Relaxed point defects in SiSe2 (P21/c)

Each is one defect in a periodic cell, named by the atoms that it adds and removes. Nearby atoms may have rearranged, and its site needn't be the most stable one. Unless it was free, the lattice is the bulk crystal's, which may come from another functional.

One Se vacancy (Se31Si16, charge +2), relaxed in r2SCAN+rVV10:
47
Lattice="5.0175 -8.2284 6.0619 5.0175 8.2284 6.0619 -2.8781 0 11.9845" pbc="T T T"
Se 3.517 0.866 5.955
Se 3.499 -3.093 6.076
Se 3.24 5.149 6.118
Se -0.09 -1.006 6.243
Si 3.575 -2.941 8.342
Si 3.681 5.223 8.37
Se 2.555 -0.988 8.973
Se 5.999 1.128 9.021
Se 2.811 3.201 8.992
Se 2.566 -4.908 9.085
Se 5.822 5.026 9.124
Se -0.629 1.168 9.217
Se 5.493 -3.109 9.613
Si 4.958 3.003 9.774
Si 3.956 -4.328 10.772
Si 3.133 -0.9 11.165
Si 2.848 7.033 11.347
Si -1.936 0.911 11.437
Se 8.743 0.863 11.662
Se 2.246 -2.964 11.979
Se -1.356 -1.174 11.994
Se 5.233 -0.734 12.004
Se 2.124 0.92 12.036
Se 5.277 3.083 12.038
Se 1.845 5.096 11.972
Se 5.228 -5.547 12.167
Si 4.285 1.191 12.813
Si 3.948 -7.293 12.927
Si 2.208 5.025 14.234
Si 2.457 -2.861 14.347
Se 1.525 -4.844 14.962
Se 1.286 -1.056 15.03
Se 1.351 3.042 14.968
Se 4.352 4.894 14.988
Se 4.585 -3.044 15.145
Se 7.756 -1.043 15.132
Se 4.599 1.055 15.056
Si 3.497 2.922 15.76
Si 3.621 -4.956 15.861
Si 1.486 6.885 17.233
Si 1.573 -1.125 17.33
Se 3.795 3.033 18.018
Se 3.908 -5.31 18.118
Se 3.686 -0.882 18.137
Se 6.89 0.794 18.144
Si 2.773 1.137 18.753
Se 6.16 -1.343 21.049

One Se vacancy (Se31Si16, charge -2), relaxed in r2SCAN+rVV10:
47
Lattice="5.0175 -8.2284 6.0619 5.0175 8.2284 6.0619 -2.8781 0 11.9845" pbc="T T T"
Si 0.553 1.017 1.118
Si 4.413 7.122 5.331
Si 4.359 -1.121 5.355
Se 0.156 -0.754 6.029
Se 3.474 0.918 5.964
Se 3.295 5.231 6.045
Se 3.356 -3 6.107
Si 3.694 5.251 8.275
Si 3.671 -3.08 8.406
Se 2.676 -4.994 8.977
Se 5.944 1.133 8.971
Se 2.776 3.263 8.976
Se 2.619 -1.133 9.066
Se -0.534 1.105 9.064
Se 5.834 4.986 9.057
Se 5.746 -3.28 9.208
Si 4.959 -5.549 9.747
Si 4.914 3.015 9.744
Si 2.949 -1.112 11.311
Si 3.047 7.194 11.333
Se -1.402 -1.036 12.032
Se 5.11 -0.897 12.045
Se 8.497 0.845 11.982
Se 2.086 0.909 11.98
Se 5.276 3.006 11.999
Se 1.993 5.278 11.997
Se 1.919 -2.984 12.093
Se 5.118 -5.067 12.18
Si 4.238 1.107 12.713
Si 4.247 -6.983 12.857
Si 2.244 5.239 14.272
Si 2.249 -2.992 14.357
Se 1.366 3.205 14.891
Se 1.382 -4.999 15.001
Se 4.536 1.099 14.981
Se 4.396 4.986 15.026
Se 1.153 -1.118 15.076
Se 7.809 -1.02 15.113
Se 4.347 -3.164 15.22
Si 3.495 2.996 15.691
Si 3.5 -5.215 15.908
Se 3.784 3.036 17.962
Se 3.766 -5.288 18.119
Se 3.637 -0.862 18.067
Se 7.117 0.909 18.099
Si 2.745 1.144 18.694
Se 6.203 -1.146 21.093

One Se vacancy (Se31Si16, charge +1, atomic moments summing to 0.5 μB), loosely relaxed in r2SCAN+rVV10:
47
Lattice="5.0175 -8.2284 6.0619 5.0175 8.2284 6.0619 -2.8781 0 11.9845" pbc="T T T"
Si 4.218 6.983 5.384
Se 3.559 0.839 5.885
Se 3.471 -3.06 6.016
Se 0.063 -0.991 6.078
Se 3.218 5.123 6.16
Si -0.816 0.978 6.813
Si 3.573 -2.936 8.276
Si 3.645 5.216 8.401
Se 2.611 -4.926 9.008
Se 2.546 -1.005 8.961
Se -0.294 1.068 9.029
Se 5.997 1.119 9.019
Se 2.798 3.195 9.056
Se 5.814 5.02 9.092
Se 5.522 -3.059 9.482
Si 4.961 3.008 9.766
Si 4.034 -4.329 10.66
Si 3.096 -0.935 11.17
Si 2.93 7.071 11.373
Se 5.391 -5.525 11.94
Se 2.301 -3.044 11.961
Se 5.185 -0.741 12.023
Se 8.362 0.814 12.045
Se 2.075 0.893 12.021
Se 5.231 3.09 12.038
Se -1.525 -0.97 12.075
Se 1.855 5.196 12.079
Si 4.233 1.196 12.795
Si 2.153 5.171 14.348
Si 2.523 -3.045 14.353
Se 1.581 -5.032 14.932
Se 1.357 -1.189 14.961
Se 4.562 1.123 15.042
Se 1.325 3.137 14.996
Se 4.616 -3.254 15.141
Se 4.307 5.01 15.076
Se 7.705 -1.062 15.168
Si 3.476 2.998 15.759
Si 3.675 -5.261 15.856
Si 1.625 -1.149 17.259
Si 2.7 -7.13 17.605
Se 3.804 3.016 18.017
Se 3.716 -0.901 18.123
Se 3.858 -5.257 18.154
Se 7.072 0.838 18.201
Si 2.791 1.117 18.743
Se 6.054 -1.219 21.157

One Se vacancy (Se31Si16, charge -1, atomic moments summing to 0.5 μB), relaxed in r2SCAN+rVV10:
47
Lattice="5.0175 -8.2284 6.0619 5.0175 8.2284 6.0619 -2.8781 0 11.9845" pbc="T T T"
Si 4.393 -1.179 5.342
Se 3.501 0.854 5.95
Se 0.133 -0.925 6.049
Se 3.317 -3.042 6.058
Se 3.377 5.335 6.101
Si -0.69 1.136 6.703
Si 5.278 -6.672 7.036
Si 3.699 -3.161 8.33
Si 3.699 5.28 8.351
Se 2.68 -5.075 8.953
Se 5.817 -3.531 9.02
Se 2.757 -1.19 9.03
Se -0.384 1.109 8.983
Se 5.934 1.115 9.024
Se 2.774 3.272 8.961
Se 5.832 5 9.126
Si 4.92 -5.716 9.383
Si 4.9 3.009 9.758
Si 2.983 -1.152 11.297
Si 2.997 7.138 11.407
Si 9.381 -0.925 11.563
Se 5.303 -5.322 11.837
Se 2.074 0.863 11.922
Se 1.91 -3.013 12.03
Se 8.3 1.026 11.985
Se 5.177 3.02 12.026
Se 5.107 -0.909 12.117
Se 1.901 5.274 12.14
Se -1.601 -0.534 12.552
Si 4.19 1.098 12.739
Si 2.277 -3.032 14.284
Si 2.254 5.286 14.403
Se 1.423 -5.045 14.929
Se 4.431 -3.232 14.993
Se 4.475 1.088 15.012
Se 1.343 3.27 15.023
Se 1.221 -1.158 15.055
Se 4.402 4.997 15.139
Se 7.723 -1.05 15.196
Si 3.567 -5.234 15.743
Si 3.487 2.996 15.766
Se 3.774 -5.075 17.982
Se 3.811 2.962 18.027
Se 3.644 -0.943 18.133
Se 7.148 0.896 18.149
Si 2.75 1.077 18.739
Se 6.34 -1.016 21.245

One Si vacancy (Se32Si15, charge -4), relaxed in r2SCAN+rVV10:
47
Lattice="5.0175 -8.2284 6.0619 5.0175 8.2284 6.0619 -2.8781 0 11.9845" pbc="T T T"
Se 1.049 1.126 3.052
Si 4.351 -1.106 5.328
Si 4.404 7.253 5.508
Se 3.49 0.919 5.983
Se 3.374 -2.989 6.131
Se 3.231 5.22 6.07
Se 0.094 -0.847 6.155
Si 3.667 5.198 8.25
Si 3.71 -3.047 8.412
Se 2.848 -5.03 9.034
Se 6.035 1.107 8.987
Se -0.539 1.191 9.039
Se 2.801 3.196 9.015
Se 5.839 4.954 8.978
Se 2.599 -1.145 9.074
Se 5.813 -3.204 9.197
Si 4.959 2.99 9.728
Si 5.06 -5.371 9.8
Si 2.902 -1.112 11.343
Si 3.025 7.119 11.339
Se 8.15 0.763 11.932
Se 5.092 -0.885 11.989
Se 2.048 0.912 12.002
Se 5.248 3 11.991
Se 1.965 5.24 12.038
Se 5.087 -5.108 12.121
Se 1.83 -2.968 12.083
Se -1.452 -1.211 12.099
Si 4.224 1.095 12.696
Si 4.208 -7.041 12.856
Si 2.234 -2.985 14.339
Si 2.249 5.268 14.321
Se 1.389 3.201 14.901
Se 1.41 -4.963 15.042
Se 4.37 -3.091 15.049
Se 4.564 1.091 14.966
Se 4.431 4.955 15.009
Se 1.109 -1.112 15.062
Se 7.771 -1.092 15.134
Si 3.51 2.991 15.676
Si 3.565 -5.093 16.002
Se 3.787 2.994 17.949
Se 3.843 -5.203 18.097
Se 3.625 -0.899 18.066
Se 7.106 0.876 18.053
Si 2.759 1.117 18.725
Se 6.225 -1.16 21.173

One Si vacancy (Se32Si15, charge -3, atomic moments summing to 0.6 μB), loosely relaxed in r2SCAN+rVV10:
47
Lattice="5.0175 -8.2284 6.0619 5.0175 8.2284 6.0619 -2.8781 0 11.9845" pbc="T T T"
Se 1.045 1.01 2.955
Si 4.375 -1.146 5.313
Se 3.502 0.875 5.971
Se 3.37 -3.023 6.095
Se 0.117 -0.887 6.128
Se 3.336 5.257 6.094
Si 3.684 5.208 8.308
Si 3.707 -3.069 8.367
Se 2.844 -5.067 8.987
Se 2.606 -1.169 9.038
Se 6.017 1.085 9
Se -0.446 1.226 8.99
Se 2.798 3.194 8.991
Se 5.831 -3.261 9.115
Se 5.838 4.955 9.069
Si 5.042 -5.404 9.667
Si 4.942 2.967 9.739
Si 2.871 -1.132 11.313
Si 3.02 7.119 11.372
Si 9.305 -0.863 11.645
Se 5.228 -5.198 11.979
Se 1.768 -2.974 12.048
Se 5.045 -0.912 11.992
Se 2.009 0.887 11.975
Se 8.042 0.857 11.986
Se 5.173 2.993 12.006
Se 1.938 5.275 12.121
Se -1.566 -0.797 12.405
Si 4.173 1.072 12.698
Si 4.268 -7.067 12.812
Si 2.238 -3.015 14.293
Si 2.26 5.299 14.398
Se 4.399 -3.125 14.914
Se 1.439 -4.995 15.011
Se 1.151 -1.131 15.046
Se 4.524 1.074 14.969
Se 1.377 3.234 14.953
Se 4.426 4.973 15.111
Se 7.719 -1.118 15.172
Si 3.503 2.976 15.709
Si 3.604 -5.079 15.944
Se 3.886 -5.12 18.042
Se 3.815 2.942 17.972
Se 3.639 -0.936 18.078
Se 7.142 0.896 18.072
Si 2.76 1.074 18.734
Se 6.312 -1.07 21.255

One interstitial Se atom (Se33Si16, charge -2), loosely relaxed in r2SCAN+rVV10:
49
Lattice="5.0175 -8.2284 6.0619 5.0175 8.2284 6.0619 -2.8781 0 11.9845" pbc="T T T"
Si 0.659 0.966 0.829
Se 1.049 0.975 3.072
Si 4.3 7.087 5.377
Si 4.101 -1.375 5.45
Se 3.633 0.858 5.93
Se -0.145 -0.993 6.04
Se 2.511 -2.863 6.051
Se 3.175 5.271 6.154
Se 5.643 -2.178 6.918
Si 3.855 -3.062 8.092
Si 3.543 5.315 8.4
Se 3.043 -5.132 8.824
Se 6.031 1.245 8.848
Se 2.736 3.253 8.997
Se 2.664 -1.317 9.099
Se -0.476 0.959 9.087
Se 5.71 5.14 9.089
Si 4.919 3.051 9.637
Se 5.936 -3.306 9.693
Si 5.043 -5.316 9.9
Si 3.052 -1.222 11.315
Se 2.032 0.752 11.94
Se 5.185 3.029 11.898
Se 2.106 -3.138 12.132
Se -1.437 -1.049 12.052
Se 5.165 -0.814 12.09
Se 1.654 5.316 12.071
Se 5.342 -5.418 12.17
Se 8.544 0.883 12.172
Si 4.159 1.167 12.649
Si 4.188 -7.198 12.881
Si 2.073 5.286 14.302
Si 2.353 -3.098 14.41
Se 4.519 1.276 14.891
Se 4.275 5.137 14.892
Se 1.272 3.266 14.984
Se 1.411 -5.053 15.146
Se 1.373 -1.201 15.128
Se 4.484 -3.38 15.206
Se 7.462 -1.036 15.192
Si 3.456 3.146 15.658
Si 3.555 -5.358 15.878
Si 7.73 -1.003 17.471
Se 4.291 -0.203 17.622
Se 3.68 3.348 17.906
Se 3.886 -5.418 18.139
Se 7.036 1.038 18.239
Si 2.941 1.263 18.511
Se 6.069 -1.071 21.176

One interstitial Se atom (Se33Si16, charge -1, atomic moments summing to 0.6 μB), loosely relaxed in r2SCAN+rVV10:
49
Lattice="5.0175 -8.2284 6.0619 5.0175 8.2284 6.0619 -2.8781 0 11.9845" pbc="T T T"
Si 0.64 0.988 0.81
Se 1.025 0.993 3.06
Si 3.96 -1.371 5.328
Si 4.314 7.098 5.371
Se 3.583 0.844 5.901
Se 2.57 -2.977 6.068
Se -0.013 -0.947 6.086
Se 3.199 5.259 6.118
Si -0.752 1.086 6.801
Si 3.943 -3.041 8.14
Si 3.553 5.28 8.372
Se 3.016 -5.069 8.866
Se 5.908 1.192 8.961
Se 2.674 3.261 9.01
Se 2.767 -1.257 9.063
Se -0.48 1.02 9.07
Se 5.697 5.052 9.119
Se 5.945 -3.302 9.505
Si 4.823 3.023 9.74
Si 5.032 -5.31 9.881
Si 3.059 -1.224 11.307
Se 2.033 0.74 11.941
Se 5.114 3.011 12.002
Se 5.37 -5.323 12.142
Se 2.067 -3.143 12.064
Se -1.437 -1.033 12.078
Se 8.533 0.895 12.141
Se 1.774 5.345 12.058
Se 5.152 -0.862 12.161
Si 4.137 1.107 12.737
Si 2.294 -3.096 14.344
Si 2.137 5.298 14.31
Se 1.287 3.273 14.939
Se 1.251 -1.2 15.035
Se 4.463 1.211 14.997
Se 4.306 5.101 15.009
Se 1.379 -5.053 15.093
Se 4.419 -3.313 15.18
Se 7.565 -1.029 15.17
Si 3.428 3.11 15.717
Si 3.52 -5.306 15.858
Si 7.884 -1.002 17.436
Se 4.328 -0.247 17.96
Se 3.644 3.283 17.98
Se 3.873 -5.394 18.121
Se 7.162 1.066 18.112
Se 2.791 -2.177 18.557
Si 2.835 1.255 18.649
Se 6.122 -1.058 21.16

One interstitial Si atom (Se32Si17, charge +4), loosely relaxed in r2SCAN+rVV10:
49
Lattice="5.0175 -8.2284 6.0619 5.0175 8.2284 6.0619 -2.8781 0 11.9845" pbc="T T T"
Se 1.003 1.161 2.992
Se 3.504 0.872 6.049
Se 3.537 -3.085 6.135
Se 0.159 -0.858 6.081
Se 3.489 5.244 6.057
Si 5.541 -7.154 6.838
Si 5.597 1.116 6.953
Si 3.767 5.213 8.337
Si 3.395 -2.917 8.537
Se 2.836 3.195 8.936
Se 2.74 -5.019 9.025
Se -0.448 1.193 8.967
Se 5.764 -3.11 9.082
Se 2.461 -1.006 9.11
Se 5.962 0.975 9.156
Se 5.892 4.923 9.157
Si 4.877 -5.304 9.813
Si 4.926 2.957 9.813
Si 3.046 7.118 11.308
Si 2.824 -1.081 11.418
Se 5.312 -5.143 12.016
Se 1.76 -3.002 12.03
Se -1.322 -0.757 11.981
Se 2.016 0.952 12.034
Se 4.983 -0.953 12.124
Se 8.484 0.953 12.07
Se 5.234 2.969 12.075
Se 2.018 5.228 12.074
Si 4.257 -7.077 12.743
Si 4.175 1.098 12.803
Si 2.146 -2.993 14.26
Si 2.274 5.245 14.352
Se 1.046 -1.084 14.945
Se 4.332 -3.116 14.961
Se 1.328 3.241 14.99
Se 1.311 -4.978 15.056
Se 7.738 -1.125 15.11
Se 4.504 1.065 15.077
Se 4.371 4.976 15.223
Si 3.506 -5.127 15.584
Si 3.445 2.958 15.778
Si 1.45 -0.994 17.118
Si 1.526 7.168 17.274
Se 3.688 -1.154 17.908
Se 3.964 -5.175 17.988
Se 7.168 0.92 17.996
Se 3.859 2.815 18.074
Si 2.922 -3.237 18.731
Se 6.25 -1.056 21.069

One interstitial Si atom (Se32Si17, charge +3, atomic moments summing to 0.6 μB), relaxed in r2SCAN+rVV10:
49
Lattice="5.0175 -8.2284 6.0619 5.0175 8.2284 6.0619 -2.8781 0 11.9845" pbc="T T T"
Se 0.958 1.045 3.015
Se 0.043 -0.914 6.04
Se 3.465 0.924 6.047
Se 3.794 -3.055 6.107
Se 3.314 5.202 6.064
Si 5.508 -7.29 6.855
Si 5.6 1.24 6.867
Si 3.639 5.216 8.335
Si 3.619 -2.946 8.469
Se -0.467 1.122 8.929
Se 2.802 -4.993 8.988
Se 2.763 3.199 8.981
Se 5.905 -3.232 9.076
Se 2.64 -1.054 9.1
Se 5.957 1.11 9.091
Se 5.782 5.007 9.123
Si 4.923 -5.332 9.786
Si 4.887 3.016 9.798
Si 2.914 7.128 11.306
Si 2.948 -1.111 11.411
Si 9.316 -1.133 11.369
Se 5.291 -5.21 12.018
Se -1.429 -0.945 12
Se 2.066 0.899 12.007
Se 1.919 -3.036 12.079
Se 8.441 0.895 12.086
Se 5.212 3.035 12.058
Se 1.861 5.243 12.078
Se 5.079 -0.913 12.178
Si 4.203 -7.118 12.72
Si 4.209 1.133 12.79
Si 2.18 -2.995 14.337
Si 2.201 5.254 14.343
Se 1.304 -5.008 15.037
Se 1.099 -1.077 14.977
Se 1.317 3.235 14.981
Se 7.595 -1.127 15.114
Se 4.535 1.156 15.063
Se 4.331 5.056 15.137
Se 4.294 -3.156 15.247
Si 3.468 -5.247 15.669
Si 3.454 3.037 15.765
Si 1.555 -0.911 17.168
Se 3.742 -0.722 17.936
Se 3.96 -5.497 17.99
Se 7.095 0.947 17.997
Se 3.767 3.065 18.047
Si 3.303 -3.236 18.615
Se 6.147 -1.081 21.092

Se in place of one Si atom (Se33Si15, charge +2), relaxed in r2SCAN+rVV10:
48
Lattice="5.0175 -8.2284 6.0619 5.0175 8.2284 6.0619 -2.8781 0 11.9845" pbc="T T T"
Se 1.057 1.164 3.172
Si 4.378 -1.093 5.374
Se 0.045 -0.901 5.999
Se 3.465 0.901 6.041
Se 3.351 -2.999 6.075
Se 3.188 5.179 6.078
Si 5.588 1.126 6.844
Si 3.672 -3.009 8.336
Si 3.586 5.258 8.338
Se 2.811 -5.049 8.974
Se -0.5 1.068 8.995
Se 2.747 3.252 9.046
Se 2.64 -1.125 9.099
Se 5.935 1.192 9.107
Se 5.738 5.12 9.095
Se 5.808 -3.205 9.156
Si 4.9 -5.173 9.84
Si 4.898 3.098 9.801
Se -1.149 -1.819 11.19
Si 2.912 7.15 11.295
Si 3.024 -1.063 11.359
Se 2.073 0.936 11.98
Se 1.952 5.177 11.999
Se 5.258 -5.274 12.093
Se 2.093 -3.005 12.104
Se 8.99 0.681 12.136
Se 5.264 3.099 12.077
Se 5.142 -0.768 12.172
Si 4.165 -7.153 12.786
Se -1.708 1.051 12.774
Si 4.193 1.218 12.787
Si 1.977 5.271 14.239
Si 2.258 -2.971 14.379
Se 1.342 -5.012 14.92
Se 1.254 3.238 14.972
Se 1.218 -1.083 15.081
Se 7.56 -1.067 15.107
Se 4.529 1.255 15.071
Se 4.195 5.18 15.236
Se 4.375 -3.225 15.268
Si 3.457 -5.277 15.704
Si 3.343 2.988 15.869
Si 1.571 6.826 17.166
Se 3.78 -4.987 17.962
Se 3.64 -0.849 18.137
Se 7.034 0.891 18.094
Se 3.698 3.053 18.101
Se 5.984 -1.097 21.058

Se in place of one Si atom (Se33Si15, charge +1, atomic moments summing to 0.6 μB), relaxed in r2SCAN+rVV10:
48
Lattice="5.0175 -8.2284 6.0619 5.0175 8.2284 6.0619 -2.8781 0 11.9845" pbc="T T T"
Se 1.015 1.204 3.155
Si 4.357 -1.102 5.352
Se 3.478 0.898 6.038
Se 3.316 -2.994 6.079
Se 0.055 -0.882 6.078
Se 3.192 5.221 6.088
Si 5.622 1.104 6.804
Si 3.62 -2.992 8.34
Si 3.633 5.227 8.331
Se 2.753 -5.021 8.985
Se -0.51 1.123 9.031
Se 2.774 3.22 9.018
Se 2.586 -1.102 9.074
Se 5.972 1.145 9.067
Se 5.779 5.046 9.103
Se 5.753 -3.185 9.166
Si 4.85 -5.156 9.847
Si 4.918 3.038 9.786
Si 2.972 -1.084 11.329
Si 2.938 7.144 11.329
Se -1.207 -1.619 11.567
Se 2.054 0.912 11.991
Se 1.934 5.208 12.009
Se 5.234 -5.244 12.094
Se 2.006 -3.005 12.075
Se 5.104 -0.839 12.119
Se 8.877 0.781 12.084
Se 5.258 3.032 12.059
Se -1.821 1.102 12.741
Si 4.162 -7.125 12.821
Si 4.191 1.153 12.779
Si 2.226 -2.963 14.343
Si 2.15 5.224 14.267
Se 1.353 -4.995 14.949
Se 4.512 1.143 15.048
Se 1.315 3.212 14.967
Se 1.16 -1.088 15.062
Se 7.641 -1.086 15.131
Se 4.314 5.033 15.125
Se 4.372 -3.166 15.154
Si 3.48 -5.19 15.735
Si 3.429 2.983 15.805
Si 1.619 6.894 17.238
Se 3.765 -4.901 17.999
Se 3.622 -0.904 18.11
Se 7.054 0.906 18.078
Se 3.752 3.01 18.059
Se 6.1 -1.156 21.079

Si in place of one Se atom (Se31Si17, charge -2), loosely relaxed in r2SCAN+rVV10:
48
Lattice="5.0175 -8.2284 6.0619 5.0175 8.2284 6.0619 -2.8781 0 11.9845" pbc="T T T"
Se 0.889 1.087 3.078
Si 4.363 -1.145 5.296
Si 4.429 7.158 5.382
Se 3.514 0.916 5.908
Se 3.315 -2.96 6.061
Se 0.026 -0.946 6.123
Se 3.368 5.268 6.096
Si 5.641 -7.089 6.913
Si 3.913 -3.023 8.383
Si 3.675 5.249 8.355
Se 2.837 -5.019 8.917
Se 2.523 -1.209 8.988
Se 5.933 1.099 8.974
Se 2.79 3.226 8.964
Se -0.498 1.109 9.056
Se 5.813 5.018 9.129
Si 6.029 -3.058 9.24
Si 5.004 -5.03 9.74
Si 4.929 2.99 9.743
Si 2.975 -1.157 11.188
Si 2.921 7.106 11.389
Se 5.149 -0.964 11.882
Se 2.105 0.844 11.943
Se 1.975 -3.049 12.025
Se 5.254 2.969 11.995
Se 5.198 -5.249 12.079
Se -1.34 -0.848 12.102
Se 8.527 0.899 12.129
Se 1.853 5.225 12.104
Si 4.25 1.028 12.7
Si 4.21 -7.116 12.828
Si 2.241 -3.018 14.288
Si 2.186 5.24 14.368
Se 1.337 -5.023 14.942
Se 1.198 -1.128 15.002
Se 4.504 1.081 14.979
Se 1.25 3.271 15.049
Se 4.345 4.968 15.066
Se 4.337 -3.229 15.18
Se 7.623 -1.118 15.178
Si 3.44 2.968 15.718
Si 3.444 -5.244 15.841
Se 3.643 -0.887 18.033
Se 3.829 2.985 17.983
Se 3.693 -5.143 18.123
Se 7.068 0.876 18.115
Si 2.759 1.11 18.69
Se 6.313 -1.024 21.164

Si in place of one Se atom (Se31Si17, charge -1, atomic moments summing to 0.3 μB), relaxed in r2SCAN+rVV10:
48
Lattice="5.0175 -8.2284 6.0619 5.0175 8.2284 6.0619 -2.8781 0 11.9845" pbc="T T T"
Se 0.917 1.053 3.038
Si 4.352 -1.135 5.326
Si 4.431 7.134 5.358
Se 3.499 0.906 5.961
Se 3.294 -2.972 6.076
Se 0.048 -0.894 6.113
Se 3.356 5.255 6.076
Si 5.664 -7.129 6.862
Si 3.673 5.238 8.34
Si 3.822 -3.016 8.361
Se 2.828 -5.022 8.96
Se 2.54 -1.179 9.043
Se -0.503 1.143 9.015
Se 5.944 1.099 8.995
Se 2.782 3.221 8.965
Si 6.039 -3.136 9.087
Se 5.81 5.005 9.119
Si 5.005 -5.131 9.729
Si 4.919 2.988 9.745
Si 2.914 -1.128 11.267
Si 2.941 7.127 11.373
Se 5.071 -0.925 12.031
Se 2.049 0.885 11.97
Se 5.241 2.974 12.006
Se 5.238 -5.222 12.051
Se 1.922 -3.028 12.064
Se -1.333 -0.893 12.074
Se 8.552 0.896 12.092
Se 1.896 5.233 12.085
Si 4.195 1.079 12.72
Si 4.2 -7.079 12.796
Si 2.22 -2.999 14.325
Si 2.237 5.231 14.347
Se 1.337 -5.008 14.99
Se 1.171 -1.114 15.039
Se 4.51 1.08 14.988
Se 1.323 3.237 15.006
Se 4.386 4.967 15.082
Se 4.341 -3.201 15.16
Se 7.645 -1.115 15.164
Si 3.479 2.972 15.734
Si 3.461 -5.212 15.818
Se 3.634 -0.9 18.049
Se 3.82 2.98 17.997
Se 3.761 -5.2 18.093
Se 7.069 0.902 18.084
Si 2.756 1.1 18.713
Se 6.324 -1.055 21.139
